Relaxed structures from a DFT study of the reaction CH2* → CH* + H* (decomposition of an adsorbed fragment; the group's H moves to a surface Si atom that is two bonds from its site) bridging the two atoms of one dimer (Si and Si) on otherwise clean Si0.5Ge0.5(001)-2×1, strained to the lattice of Si (−2.0%)

They can include metastable forms and reference structures, such as a clean host or a free molecule. Learned potentials proposed many of the starting structures, and made any amorphous part.

A slab (CGe55H34Si57), relaxed in r2SCAN+rVV10 with the first 64 atoms held:
147
Lattice="15.3748 0 0 0 15.3748 0 0 0 25" pbc="T T F"
H 1.922 0.803 6.033
H 5.766 0.766 6
H 9.609 0.803 6.033
H 13.453 0.766 6
H 1.922 3.04 6.033
H 9.609 3.04 6.033
H 5.766 3.078 6
H 13.453 3.078 6
H 1.922 4.647 6.033
H 5.766 4.647 6.033
H 9.609 4.61 6
H 13.453 4.61 6
H 1.922 6.884 6.033
H 5.766 6.884 6.033
H 9.609 6.921 6
H 13.453 6.921 6
H 1.922 8.453 6
H 5.766 8.453 6
H 9.609 8.453 6
H 13.453 8.491 6.033
H 13.453 10.728 6.033
H 1.922 10.765 6
H 5.766 10.765 6
H 9.609 10.765 6
H 1.922 12.335 6.033
H 5.766 12.335 6.033
H 9.609 12.297 6
H 13.453 12.335 6.033
H 1.922 14.571 6.033
H 5.766 14.571 6.033
H 9.609 14.609 6
H 13.453 14.571 6.033
Si 1.922 1.922 7.018
Ge 5.766 1.922 7.018
Si 9.609 1.922 7.018
Ge 13.453 1.922 7.018
Si 1.922 5.766 7.018
Si 5.766 5.766 7.018
Ge 9.609 5.766 7.018
Ge 13.453 5.766 7.018
Ge 1.922 9.609 7.018
Ge 5.766 9.609 7.018
Ge 9.609 9.609 7.018
Si 13.453 9.609 7.018
Si 1.922 13.453 7.018
Si 5.766 13.453 7.018
Ge 9.609 13.453 7.018
Si 13.453 13.453 7.018
Si 0 1.922 8.424
Ge 3.844 1.922 8.424
Si 7.687 1.922 8.424
Ge 11.531 1.922 8.424
Ge 0 5.766 8.424
Si 3.844 5.766 8.424
Ge 7.687 5.766 8.424
Ge 11.531 5.766 8.424
Ge 0 9.609 8.424
Si 3.844 9.609 8.424
Si 7.687 9.609 8.424
Si 11.531 9.609 8.424
Ge 0 13.453 8.424
Ge 3.844 13.453 8.424
Si 7.687 13.453 8.424
Si 11.531 13.453 8.424
Si 7.67 0 9.791
Si 15.322 0.029 9.813
Ge 7.67 3.812 9.825
Si 11.607 3.842 9.823
Ge 15.332 3.815 9.843
Si 3.892 3.867 9.787
Ge 3.829 7.688 9.822
Si 15.338 7.687 9.829
Ge 3.877 11.504 9.833
Si 7.696 11.53 9.762
Si 11.562 11.533 9.773
Si 15.367 11.533 9.814
Ge 7.675 7.715 9.857
Ge 11.527 7.719 9.856
Ge 11.55 15.343 9.859
Ge 3.836 15.373 9.873
Si 1.852 0.028 11.147
Ge 1.979 3.814 11.145
Ge 9.664 3.794 11.139
Si 1.867 7.716 11.143
Si 1.907 11.511 11.119
Si 9.62 11.526 11.062
Si 9.596 7.726 11.221
Si 9.563 15.349 11.153
Si 13.47 0.008 11.297
Ge 5.749 3.839 11.311
Si 13.445 3.832 11.308
Ge 5.741 7.701 11.344
Ge 13.465 7.715 11.333
Ge 5.838 11.528 11.287
Ge 13.47 11.544 11.271
Ge 5.792 15.366 11.318
Si 9.597 13.407 12.439
Si 1.926 1.895 12.524
Si 9.608 1.87 12.509
Ge 9.663 5.749 12.534
Ge 1.916 5.788 12.537
Si 1.903 9.629 12.469
Si 9.638 9.681 12.485
Ge 1.91 13.447 12.494
Si 13.446 1.922 12.683
Si 13.503 13.483 12.7
Ge 5.722 1.919 12.813
Ge 13.479 5.738 12.793
Ge 5.746 5.76 12.812
Ge 5.75 9.633 12.819
Si 13.478 9.649 12.754
Ge 5.797 13.432 12.812
Ge 0.044 1.868 14.04
Si 0.098 9.547 14.004
Si 3.671 9.707 14.038
Si 7.826 9.661 14.043
Ge 11.457 9.751 14.049
Ge 11.473 13.324 13.969
Ge 7.8 1.768 14.105
Si 3.69 1.998 14.083
Ge 11.479 2.064 14.056
Si 0.092 5.913 14.124
Si 3.748 13.276 14.079
Si 7.857 13.538 14.053
Si 0.05 13.571 14.069
Ge 3.755 5.636 14.223
Ge 11.459 5.662 14.173
Ge 7.788 5.79 14.152
Si 2.795 7.699 14.819
Si 0.949 11.565 14.78
Si 0.954 3.893 14.851
Si 8.798 11.589 14.861
Ge 2.857 15.31 14.882
Ge 10.551 15.364 14.851
Ge 8.796 3.782 15.022
Si 10.886 7.736 15.147
Si 8.518 7.774 15.174
Si 0.569 7.768 15.524
Si 8.27 15.292 15.601
Si 11.102 3.814 15.696
Ge 3.22 11.49 15.665
Ge 11.079 11.576 15.725
Ge 0.476 15.372 15.689
Ge 3.211 3.741 15.755
C 9.718 7.804 16.65
H 9.721 8.72 17.239
H 9.701 6.918 17.284

A slab (CGe55H36Si57), relaxed in r2SCAN+rVV10 with the first 64 atoms held:
149
Lattice="15.3748 0 0 0 15.3748 0 0 0 25" pbc="T T F"
H 1.922 0.803 6.033
H 5.766 0.766 6
H 9.609 0.803 6.033
H 13.453 0.766 6
H 1.922 3.04 6.033
H 9.609 3.04 6.033
H 5.766 3.078 6
H 13.453 3.078 6
H 1.922 4.647 6.033
H 5.766 4.647 6.033
H 9.609 4.61 6
H 13.453 4.61 6
H 1.922 6.884 6.033
H 5.766 6.884 6.033
H 9.609 6.921 6
H 13.453 6.921 6
H 1.922 8.453 6
H 5.766 8.453 6
H 9.609 8.453 6
H 13.453 8.491 6.033
H 13.453 10.728 6.033
H 1.922 10.765 6
H 5.766 10.765 6
H 9.609 10.765 6
H 1.922 12.335 6.033
H 5.766 12.335 6.033
H 9.609 12.297 6
H 13.453 12.335 6.033
H 1.922 14.571 6.033
H 5.766 14.571 6.033
H 9.609 14.609 6
H 13.453 14.571 6.033
Si 1.922 1.922 7.018
Ge 5.766 1.922 7.018
Si 9.609 1.922 7.018
Ge 13.453 1.922 7.018
Si 1.922 5.766 7.018
Si 5.766 5.766 7.018
Ge 9.609 5.766 7.018
Ge 13.453 5.766 7.018
Ge 1.922 9.609 7.018
Ge 5.766 9.609 7.018
Ge 9.609 9.609 7.018
Si 13.453 9.609 7.018
Si 1.922 13.453 7.018
Si 5.766 13.453 7.018
Ge 9.609 13.453 7.018
Si 13.453 13.453 7.018
Si 0 1.922 8.424
Ge 3.844 1.922 8.424
Si 7.687 1.922 8.424
Ge 11.531 1.922 8.424
Ge 0 5.766 8.424
Si 3.844 5.766 8.424
Ge 7.687 5.766 8.424
Ge 11.531 5.766 8.424
Ge 0 9.609 8.424
Si 3.844 9.609 8.424
Si 7.687 9.609 8.424
Si 11.531 9.609 8.424
Ge 0 13.453 8.424
Ge 3.844 13.453 8.424
Si 7.687 13.453 8.424
Si 11.531 13.453 8.424
Si 7.67 0.002 9.791
Si 15.324 0.03 9.811
Ge 7.67 3.812 9.826
Si 11.605 3.842 9.824
Ge 15.33 3.815 9.845
Si 3.891 3.868 9.786
Ge 3.834 7.688 9.823
Si 15.342 7.685 9.827
Ge 3.88 11.504 9.835
Si 7.69 11.529 9.764
Si 11.559 11.533 9.77
Si 15.369 11.533 9.815
Ge 7.676 7.714 9.858
Ge 11.525 7.717 9.854
Ge 11.548 15.346 9.857
Ge 3.838 15.373 9.873
Si 1.853 0.028 11.147
Ge 1.978 3.815 11.145
Ge 9.664 3.795 11.144
Si 1.87 7.715 11.142
Si 1.909 11.511 11.12
Si 9.618 11.526 11.059
Si 9.598 7.724 11.222
Si 9.564 15.349 11.153
Si 13.47 0.014 11.291
Ge 5.746 3.839 11.309
Si 13.442 3.833 11.311
Ge 5.744 7.705 11.349
Ge 13.468 7.709 11.325
Ge 5.836 11.526 11.297
Ge 13.465 11.546 11.266
Ge 5.793 15.362 11.319
Si 9.556 13.408 12.426
Si 1.926 1.895 12.521
Si 9.603 1.868 12.514
Ge 9.657 5.749 12.54
Ge 1.916 5.788 12.539
Si 1.907 9.627 12.468
Si 9.603 9.678 12.476
Ge 1.907 13.447 12.495
Si 13.443 1.923 12.687
Si 13.497 9.645 12.738
Si 13.513 13.488 12.689
Ge 5.718 1.919 12.809
Ge 13.477 5.74 12.798
Ge 5.746 5.758 12.81
Ge 5.765 9.629 12.834
Ge 5.802 13.436 12.821
Ge 11.456 13.436 13.905
Ge 0.045 1.874 14.037
Si 0.105 9.547 14.004
Si 3.676 9.703 14.034
Si 7.852 9.689 14.04
Ge 11.457 9.657 13.994
Ge 7.792 1.777 14.108
Si 3.688 1.995 14.082
Ge 11.477 2.08 14.067
Si 0.091 5.919 14.127
Si 3.748 13.274 14.077
Si 7.868 13.505 14.052
Si 0.049 13.577 14.074
Ge 3.757 5.635 14.224
Ge 11.455 5.657 14.178
Ge 7.781 5.788 14.157
Si 0.956 3.899 14.848
Si 2.796 7.699 14.818
Si 0.948 11.569 14.779
Ge 10.496 0.04 14.876
Ge 2.857 15.306 14.883
Ge 8.79 3.786 15.028
Si 10.839 7.709 15.159
Si 8.478 7.779 15.183
Si 8.391 11.591 15.286
Ge 10.819 11.577 15.322
Si 0.569 7.771 15.531
Si 8.219 15.283 15.59
Ge 0.476 0.006 15.69
Si 11.099 3.821 15.707
Ge 3.217 11.487 15.66
Ge 3.212 3.74 15.754
C 9.68 7.801 16.665
H 7.844 11.58 16.674
H 11.453 11.638 16.718
H 9.665 6.918 17.302
H 9.689 8.717 17.255

A slab (CGe55H34Si57), relaxed in r2SCAN+rVV10 with the first 64 atoms held:
147
Lattice="15.3748 0 0 0 15.3748 0 0 0 25" pbc="T T F"
H 1.922 0.803 6.033
H 5.766 0.766 6
H 9.609 0.803 6.033
H 13.453 0.766 6
H 1.922 3.04 6.033
H 9.609 3.04 6.033
H 5.766 3.078 6
H 13.453 3.078 6
H 1.922 4.647 6.033
H 5.766 4.647 6.033
H 9.609 4.61 6
H 13.453 4.61 6
H 1.922 6.884 6.033
H 5.766 6.884 6.033
H 9.609 6.921 6
H 13.453 6.921 6
H 1.922 8.453 6
H 5.766 8.453 6
H 9.609 8.453 6
H 13.453 8.491 6.033
H 13.453 10.728 6.033
H 1.922 10.765 6
H 5.766 10.765 6
H 9.609 10.765 6
H 1.922 12.335 6.033
H 5.766 12.335 6.033
H 9.609 12.297 6
H 13.453 12.335 6.033
H 1.922 14.571 6.033
H 5.766 14.571 6.033
H 9.609 14.609 6
H 13.453 14.571 6.033
Si 1.922 1.922 7.018
Ge 5.766 1.922 7.018
Si 9.609 1.922 7.018
Ge 13.453 1.922 7.018
Si 1.922 5.766 7.018
Si 5.766 5.766 7.018
Ge 9.609 5.766 7.018
Ge 13.453 5.766 7.018
Ge 1.922 9.609 7.018
Ge 5.766 9.609 7.018
Ge 9.609 9.609 7.018
Si 13.453 9.609 7.018
Si 1.922 13.453 7.018
Si 5.766 13.453 7.018
Ge 9.609 13.453 7.018
Si 13.453 13.453 7.018
Si 0 1.922 8.424
Ge 3.844 1.922 8.424
Si 7.687 1.922 8.424
Ge 11.531 1.922 8.424
Ge 0 5.766 8.424
Si 3.844 5.766 8.424
Ge 7.687 5.766 8.424
Ge 11.531 5.766 8.424
Ge 0 9.609 8.424
Si 3.844 9.609 8.424
Si 7.687 9.609 8.424
Si 11.531 9.609 8.424
Ge 0 13.453 8.424
Ge 3.844 13.453 8.424
Si 7.687 13.453 8.424
Si 11.531 13.453 8.424
Si 7.672 -0.001 9.795
Si 15.316 0.027 9.816
Ge 7.681 3.823 9.842
Ge 15.339 3.81 9.831
Si 3.883 3.862 9.775
Si 11.593 3.852 9.838
Ge 3.827 7.69 9.814
Ge 7.665 7.714 9.848
Ge 11.54 7.717 9.843
Si 15.345 7.687 9.821
Ge 3.884 11.503 9.836
Si 7.699 11.528 9.772
Si 11.562 11.531 9.776
Si 15.369 11.533 9.816
Ge 11.545 15.346 9.862
Ge 3.837 15.371 9.876
Si 1.848 0.022 11.146
Ge 1.977 3.806 11.141
Si 1.87 7.718 11.138
Si 1.911 11.514 11.117
Si 9.626 11.551 11.078
Ge 9.662 3.842 11.211
Si 9.602 7.755 11.185
Si 9.563 15.354 11.164
Ge 5.734 3.805 11.289
Si 13.453 3.798 11.285
Ge 5.734 7.708 11.334
Ge 13.474 7.715 11.317
Ge 5.838 11.528 11.299
Ge 13.471 11.549 11.27
Ge 5.793 15.341 11.324
Si 13.463 15.367 11.302
Si 1.921 1.89 12.522
Si 9.598 1.879 12.532
Ge 1.917 5.785 12.521
Si 1.904 9.629 12.465
Si 9.628 9.672 12.468
Ge 1.907 13.445 12.501
Si 9.579 13.424 12.468
Ge 9.65 5.861 12.602
Si 13.44 1.907 12.687
Ge 5.691 5.736 12.749
Ge 13.533 5.71 12.728
Si 13.473 9.644 12.736
Si 13.473 13.476 12.719
Ge 5.715 1.899 12.81
Ge 5.764 9.622 12.825
Ge 5.821 13.424 12.843
Ge 0.039 1.855 14.04
Si 0.091 9.549 13.989
Si 3.675 9.704 14.033
Si 7.861 9.739 14.018
Ge 11.448 9.791 14.026
Ge 11.451 13.262 13.999
Ge 7.775 1.717 14.126
Si 3.683 1.98 14.078
Ge 11.469 2.005 14.063
Ge 11.565 5.615 14.149
Ge 7.678 5.74 14.135
Si 0.103 5.9 14.106
Si 3.753 13.263 14.08
Si 7.89 13.444 14.08
Si 0.037 13.565 14.067
Ge 3.743 5.623 14.212
Si 0.958 3.878 14.84
Si 2.792 7.696 14.802
Si 0.94 11.563 14.78
Ge 2.854 15.291 14.886
Ge 10.532 15.307 14.868
Ge 8.769 3.746 14.986
Si 11.094 7.72 15.109
Si 8.314 7.763 15.158
Si 8.52 11.561 15.329
Si 0.562 7.762 15.503
Si 11.065 3.793 15.647
Si 8.254 15.239 15.596
Ge 3.214 3.728 15.749
Ge 3.212 11.481 15.664
Ge 0.472 15.361 15.69
Ge 11 11.537 15.762
C 9.711 7.434 16.202
H 7.76 11.524 16.616
H 9.704 6.45 16.674

A slab (CGe55H34Si57), relaxed in r2SCAN+rVV10 with the first 64 atoms held:
147
Lattice="15.3748 0 0 0 15.3748 0 0 0 25" pbc="T T F"
H 1.922 0.803 6.033
H 5.766 0.766 6
H 9.609 0.803 6.033
H 13.453 0.766 6
H 1.922 3.04 6.033
H 9.609 3.04 6.033
H 5.766 3.078 6
H 13.453 3.078 6
H 1.922 4.647 6.033
H 5.766 4.647 6.033
H 9.609 4.61 6
H 13.453 4.61 6
H 1.922 6.884 6.033
H 5.766 6.884 6.033
H 9.609 6.921 6
H 13.453 6.921 6
H 1.922 8.453 6
H 5.766 8.453 6
H 9.609 8.453 6
H 13.453 8.491 6.033
H 13.453 10.728 6.033
H 1.922 10.765 6
H 5.766 10.765 6
H 9.609 10.765 6
H 1.922 12.335 6.033
H 5.766 12.335 6.033
H 9.609 12.297 6
H 13.453 12.335 6.033
H 1.922 14.571 6.033
H 5.766 14.571 6.033
H 9.609 14.609 6
H 13.453 14.571 6.033
Si 1.922 1.922 7.018
Ge 5.766 1.922 7.018
Si 9.609 1.922 7.018
Ge 13.453 1.922 7.018
Si 1.922 5.766 7.018
Si 5.766 5.766 7.018
Ge 9.609 5.766 7.018
Ge 13.453 5.766 7.018
Ge 1.922 9.609 7.018
Ge 5.766 9.609 7.018
Ge 9.609 9.609 7.018
Si 13.453 9.609 7.018
Si 1.922 13.453 7.018
Si 5.766 13.453 7.018
Ge 9.609 13.453 7.018
Si 13.453 13.453 7.018
Si 0 1.922 8.424
Ge 3.844 1.922 8.424
Si 7.687 1.922 8.424
Ge 11.531 1.922 8.424
Ge 0 5.766 8.424
Si 3.844 5.766 8.424
Ge 7.687 5.766 8.424
Ge 11.531 5.766 8.424
Ge 0 9.609 8.424
Si 3.844 9.609 8.424
Si 7.687 9.609 8.424
Si 11.531 9.609 8.424
Ge 0 13.453 8.424
Ge 3.844 13.453 8.424
Si 7.687 13.453 8.424
Si 11.531 13.453 8.424
Si 7.668 0 9.797
Si 15.318 0.027 9.813
Ge 7.675 3.824 9.847
Ge 15.341 3.809 9.836
Si 3.89 3.862 9.778
Si 11.588 3.854 9.837
Ge 3.836 7.688 9.816
Ge 11.544 7.716 9.842
Si 15.353 7.688 9.818
Ge 3.871 11.504 9.83
Si 7.694 11.528 9.765
Si 11.561 11.532 9.773
Si 15.364 11.533 9.814
Ge 3.839 0 9.878
Ge 7.67 7.712 9.852
Ge 11.537 15.341 9.867
Si 1.848 0.032 11.145
Ge 1.982 3.808 11.144
Si 1.877 7.719 11.137
Si 1.903 11.514 11.118
Si 9.621 11.55 11.07
Si 9.553 0.002 11.175
Ge 9.661 3.844 11.211
Si 9.611 7.713 11.19
Ge 5.794 0.004 11.33
Ge 5.73 3.807 11.304
Si 13.449 3.795 11.281
Ge 5.741 7.676 11.341
Ge 13.481 7.705 11.308
Ge 5.829 11.53 11.281
Ge 13.466 11.544 11.272
Si 13.464 15.368 11.297
Si 9.638 9.657 12.436
Si 1.923 1.893 12.533
Si 9.552 1.897 12.54
Ge 1.925 5.791 12.52
Si 1.903 9.63 12.465
Si 9.59 13.421 12.468
Ge 1.903 13.45 12.488
Ge 9.614 5.846 12.638
Si 13.435 1.902 12.682
Ge 13.529 5.707 12.723
Si 13.489 9.632 12.73
Si 13.487 13.474 12.715
Ge 5.765 1.913 12.849
Ge 5.748 5.727 12.79
Ge 5.731 9.624 12.79
Ge 5.785 13.431 12.807
Ge 0.03 1.841 14.045
Ge 11.449 1.986 14.025
Si 0.095 9.528 14
Si 3.667 9.705 14.038
Si 7.825 9.66 13.972
Ge 11.452 9.741 14.006
Ge 11.463 13.315 14.008
Si 3.704 1.996 14.077
Ge 11.561 5.647 14.137
Si 0.107 5.883 14.094
Si 3.737 13.28 14.073
Si 7.828 13.542 14.078
Si 0.047 13.553 14.065
Ge 7.828 1.953 14.177
Ge 3.761 5.626 14.203
Ge 7.722 5.558 14.2
Si 0.956 3.861 14.842
Si 2.802 7.686 14.808
Si 0.945 11.546 14.777
Si 8.783 11.586 14.845
Ge 2.858 15.318 14.882
Ge 10.483 15.332 14.882
Si 8.242 7.685 15.139
Si 11.041 7.709 15.135
Si 10.73 3.799 15.397
Si 0.567 7.738 15.505
Si 8.209 15.348 15.56
Ge 3.213 3.739 15.744
Ge 3.216 11.491 15.661
Ge 11.056 11.523 15.721
Ge 0.474 15.349 15.691
Ge 8.269 3.765 15.847
C 9.647 7.462 16.211
H 11.52 3.737 16.665
H 9.634 6.498 16.725

A slab (CGe55H36Si57), relaxed in r2SCAN+rVV10 with the first 64 atoms held:
149
Lattice="15.3748 0 0 0 15.3748 0 0 0 25" pbc="T T F"
H 1.922 0.803 6.033
H 5.766 0.766 6
H 9.609 0.803 6.033
H 13.453 0.766 6
H 1.922 3.04 6.033
H 9.609 3.04 6.033
H 5.766 3.078 6
H 13.453 3.078 6
H 1.922 4.647 6.033
H 5.766 4.647 6.033
H 9.609 4.61 6
H 13.453 4.61 6
H 1.922 6.884 6.033
H 5.766 6.884 6.033
H 9.609 6.921 6
H 13.453 6.921 6
H 1.922 8.453 6
H 5.766 8.453 6
H 9.609 8.453 6
H 13.453 8.491 6.033
H 13.453 10.728 6.033
H 1.922 10.765 6
H 5.766 10.765 6
H 9.609 10.765 6
H 1.922 12.335 6.033
H 5.766 12.335 6.033
H 9.609 12.297 6
H 13.453 12.335 6.033
H 1.922 14.571 6.033
H 5.766 14.571 6.033
H 9.609 14.609 6
H 13.453 14.571 6.033
Si 1.922 1.922 7.018
Ge 5.766 1.922 7.018
Si 9.609 1.922 7.018
Ge 13.453 1.922 7.018
Si 1.922 5.766 7.018
Si 5.766 5.766 7.018
Ge 9.609 5.766 7.018
Ge 13.453 5.766 7.018
Ge 1.922 9.609 7.018
Ge 5.766 9.609 7.018
Ge 9.609 9.609 7.018
Si 13.453 9.609 7.018
Si 1.922 13.453 7.018
Si 5.766 13.453 7.018
Ge 9.609 13.453 7.018
Si 13.453 13.453 7.018
Si 0 1.922 8.424
Ge 3.844 1.922 8.424
Si 7.687 1.922 8.424
Ge 11.531 1.922 8.424
Ge 0 5.766 8.424
Si 3.844 5.766 8.424
Ge 7.687 5.766 8.424
Ge 11.531 5.766 8.424
Ge 0 9.609 8.424
Si 3.844 9.609 8.424
Si 7.687 9.609 8.424
Si 11.531 9.609 8.424
Ge 0 13.453 8.424
Ge 3.844 13.453 8.424
Si 7.687 13.453 8.424
Si 11.531 13.453 8.424
Si 7.681 0.001 9.785
Si 15.325 0.027 9.81
Ge 7.661 3.815 9.824
Si 11.599 3.84 9.822
Ge 15.324 3.814 9.846
Si 3.888 3.867 9.786
Ge 3.839 7.687 9.827
Si 15.346 7.688 9.825
Ge 3.866 11.502 9.83
Si 7.695 11.53 9.764
Si 11.556 11.534 9.776
Si 15.353 11.535 9.819
Ge 7.683 7.715 9.862
Ge 11.528 7.722 9.856
Ge 11.561 15.343 9.856
Ge 3.833 15.372 9.872
Ge 1.974 3.813 11.143
Ge 9.652 3.804 11.135
Si 1.872 7.713 11.142
Si 1.898 11.507 11.118
Si 9.614 11.535 11.074
Si 9.573 15.364 11.147
Si 1.851 0.025 11.151
Si 9.604 7.73 11.232
Si 13.481 0.002 11.298
Ge 5.74 3.844 11.311
Si 13.433 3.821 11.31
Ge 13.473 7.723 11.322
Ge 5.829 11.51 11.276
Ge 13.455 11.556 11.286
Ge 5.801 15.366 11.301
Ge 5.752 7.689 11.356
Si 9.655 13.431 12.438
Si 1.929 1.895 12.524
Si 9.637 1.881 12.497
Ge 1.918 5.785 12.539
Ge 9.632 5.753 12.531
Si 1.902 9.625 12.466
Si 9.637 9.688 12.504
Ge 1.904 13.44 12.495
Si 13.434 1.912 12.686
Si 13.471 13.492 12.726
Ge 5.715 1.907 12.795
Ge 13.493 5.745 12.768
Ge 5.762 5.751 12.834
Ge 5.753 9.629 12.827
Si 13.477 9.649 12.754
Ge 5.767 13.426 12.78
Ge 11.454 1.84 14.035
Ge 0.04 1.869 14.031
Si 0.098 9.551 14.002
Si 3.668 9.702 14.036
Si 7.837 13.398 14.008
Ge 11.443 13.454 14.03
Ge 7.802 1.888 14.072
Si 3.693 1.995 14.084
Ge 7.825 5.726 14.142
Ge 11.467 5.739 14.119
Si 0.09 5.921 14.123
Si 7.823 9.633 14.072
Ge 11.464 9.758 14.063
Si 3.741 13.268 14.083
Si 0.039 13.576 14.07
Ge 3.758 5.632 14.225
Si 0.945 3.895 14.843
Si 2.793 7.694 14.818
Si 0.942 11.573 14.78
Si 8.871 15.296 14.846
Si 8.883 11.525 14.873
Ge 2.859 15.308 14.883
Si 10.831 7.757 15.144
Si 8.457 7.733 15.206
Si 10.937 3.772 15.322
Ge 8.516 3.78 15.425
Si 0.567 7.773 15.527
Ge 0.479 0.003 15.685
Ge 3.215 11.481 15.667
Ge 11.146 11.611 15.713
Ge 11.123 15.331 15.66
Ge 3.2 3.74 15.754
H 11.511 3.729 16.698
C 9.694 7.787 16.662
H 7.931 3.728 16.843
H 9.696 6.902 17.297
H 9.689 8.703 17.253

A slab (CGe55H34Si57), relaxed in r2SCAN+rVV10 with the first 64 atoms held:
147
Lattice="15.3748 0 0 0 15.3748 0 0 0 25" pbc="T T F"
H 1.922 0.803 6.033
H 5.766 0.766 6
H 9.609 0.803 6.033
H 13.453 0.766 6
H 1.922 3.04 6.033
H 9.609 3.04 6.033
H 5.766 3.078 6
H 13.453 3.078 6
H 1.922 4.647 6.033
H 5.766 4.647 6.033
H 9.609 4.61 6
H 13.453 4.61 6
H 1.922 6.884 6.033
H 5.766 6.884 6.033
H 9.609 6.921 6
H 13.453 6.921 6
H 1.922 8.453 6
H 5.766 8.453 6
H 9.609 8.453 6
H 13.453 8.491 6.033
H 13.453 10.728 6.033
H 1.922 10.765 6
H 5.766 10.765 6
H 9.609 10.765 6
H 1.922 12.335 6.033
H 5.766 12.335 6.033
H 9.609 12.297 6
H 13.453 12.335 6.033
H 1.922 14.571 6.033
H 5.766 14.571 6.033
H 9.609 14.609 6
H 13.453 14.571 6.033
Si 1.922 1.922 7.018
Ge 5.766 1.922 7.018
Si 9.609 1.922 7.018
Ge 13.453 1.922 7.018
Si 1.922 5.766 7.018
Si 5.766 5.766 7.018
Ge 9.609 5.766 7.018
Ge 13.453 5.766 7.018
Ge 1.922 9.609 7.018
Ge 5.766 9.609 7.018
Ge 9.609 9.609 7.018
Si 13.453 9.609 7.018
Si 1.922 13.453 7.018
Si 5.766 13.453 7.018
Ge 9.609 13.453 7.018
Si 13.453 13.453 7.018
Si 0 1.922 8.424
Ge 3.844 1.922 8.424
Si 7.687 1.922 8.424
Ge 11.531 1.922 8.424
Ge 0 5.766 8.424
Si 3.844 5.766 8.424
Ge 7.687 5.766 8.424
Ge 11.531 5.766 8.424
Ge 0 9.609 8.424
Si 3.844 9.609 8.424
Si 7.687 9.609 8.424
Si 11.531 9.609 8.424
Ge 0 13.453 8.424
Ge 3.844 13.453 8.424
Si 7.687 13.453 8.424
Si 11.531 13.453 8.424
Si 7.677 0.001 9.789
Si 15.316 0.027 9.814
Ge 7.672 3.824 9.847
Si 11.577 3.849 9.848
Ge 15.33 3.808 9.838
Si 3.883 3.863 9.777
Ge 3.842 7.688 9.82
Ge 11.548 7.717 9.842
Si 15.357 7.688 9.817
Ge 3.864 11.503 9.826
Si 7.695 11.528 9.765
Si 11.559 11.533 9.775
Si 15.357 11.535 9.816
Ge 3.833 -0.001 9.877
Ge 7.674 7.712 9.853
Ge 11.553 15.343 9.863
Si 1.846 0.027 11.149
Ge 1.976 3.807 11.141
Si 1.88 7.714 11.137
Si 1.898 11.511 11.116
Si 9.618 11.552 11.075
Si 9.564 0.008 11.158
Ge 9.643 3.833 11.229
Si 9.615 7.714 11.191
Ge 5.801 0 11.31
Ge 5.725 3.816 11.298
Si 13.441 3.787 11.291
Ge 5.75 7.677 11.348
Ge 13.488 7.709 11.305
Ge 5.824 11.516 11.269
Ge 13.46 11.557 11.28
Si 13.473 15.372 11.308
Si 9.646 9.656 12.443
Si 9.646 13.44 12.449
Si 1.926 1.893 12.529
Ge 1.927 5.786 12.525
Si 1.906 9.626 12.46
Ge 1.898 13.442 12.494
Si 9.619 1.874 12.563
Ge 9.624 5.847 12.639
Si 13.415 1.902 12.705
Ge 13.535 5.711 12.715
Si 13.493 9.637 12.724
Si 13.462 13.481 12.733
Ge 5.747 1.905 12.821
Ge 5.755 5.726 12.798
Ge 5.743 9.626 12.801
Ge 5.762 13.426 12.778
Ge 0.033 1.856 14.036
Si 0.102 9.544 13.992
Si 3.669 9.702 14.033
Si 7.841 9.678 13.992
Ge 11.465 9.74 14.013
Si 7.82 13.453 14.02
Ge 11.433 13.47 14.039
Ge 11.446 1.853 14.077
Si 3.702 1.992 14.075
Ge 11.574 5.641 14.13
Si 0.105 5.897 14.099
Si 3.736 13.27 14.079
Si 0.034 13.567 14.07
Ge 7.796 2.039 14.164
Ge 3.766 5.62 14.208
Ge 7.736 5.58 14.205
Si 8.811 0.016 14.834
Si 0.956 3.874 14.839
Si 2.802 7.683 14.802
Si 0.941 11.565 14.778
Si 8.886 11.577 14.851
Ge 2.86 15.311 14.881
Si 8.262 7.698 15.148
Si 11.061 7.704 15.137
Si 10.81 3.759 15.365
Si 0.571 7.755 15.503
Ge 3.215 3.735 15.747
Ge 3.215 11.481 15.664
Ge 11.138 11.578 15.688
Ge 11.068 15.327 15.667
Ge 0.479 15.367 15.686
Ge 8.347 3.796 15.851
C 9.667 7.46 16.216
H 11.552 3.743 16.663
H 9.653 6.494 16.727
